Relaxed point defects in LaBiS3 (Pnma)

Each is one defect in a periodic cell, named by the atoms that it adds and removes. Nearby atoms may have rearranged, and its site needn't be the most stable one. Unless it was free, the lattice is the bulk crystal's, which may come from another functional.

One S vacancy (Bi12La12S35), relaxed in r2SCAN+rVV10:
59
Lattice="0 0 11.108 11.1103 0 0 11.1103 12.2914 11.108" pbc="T T T"
La 11.173 1.024 1.959
S 8.676 1.024 3.462
La 5.759 1.024 3.658
S 11.665 3.062 4.105
S 4.21 3.019 4.807
Bi 9.235 3.115 5.198
Bi 12.989 5.135 5.904
Bi 1.867 1.024 5.956
S 6.856 5.087 6.22
S 6.86 1.024 6.275
S 10.555 1.024 7.011
S 10.562 5.105 6.966
La 5.401 3.082 7.48
La 16.545 7.17 7.473
S 13.542 3.074 7.669
S 13.529 7.17 7.651
S 7.977 3.06 8.988
S 8.003 7.17 8.956
La 10.997 3.073 9.197
La 10.967 7.17 9.186
S 4.998 5.154 9.634
S 16.108 9.186 9.634
S 5.005 1.024 9.751
S 12.402 5.129 10.389
S 12.402 9.211 10.389
S 1.339 1.024 10.516
Bi 7.391 5.138 10.687
Bi 18.501 9.202 10.687
Bi 7.508 1.024 10.775
Bi 14.775 7.17 11.481
Bi 3.745 2.808 11.608
Bi 14.855 11.532 11.608
S 9.784 3.055 11.804
S 9.789 7.17 11.81
S 20.894 11.285 11.804
S 17.21 7.17 12.53
S 6.171 3.033 12.572
S 17.281 11.307 12.572
La 11.258 5.123 13.007
La 11.258 9.217 13.007
S 14.228 5.092 13.204
S 14.228 9.248 13.204
S 8.683 5.124 14.536
S 8.683 9.216 14.536
La 5.65 5.113 14.708
La 16.76 9.227 14.708
S 11.661 7.17 15.233
S 11.665 11.278 15.213
S 15.32 11.321 15.915
S 15.347 7.17 15.966
Bi 9.225 7.17 16.267
Bi 20.346 11.225 16.306
Bi 12.989 9.205 17.012
S 17.966 9.253 17.328
S 10.562 9.235 18.074
La 16.512 11.258 18.588
S 13.542 11.266 18.777
S 19.087 11.28 20.096
La 10.997 11.267 20.305
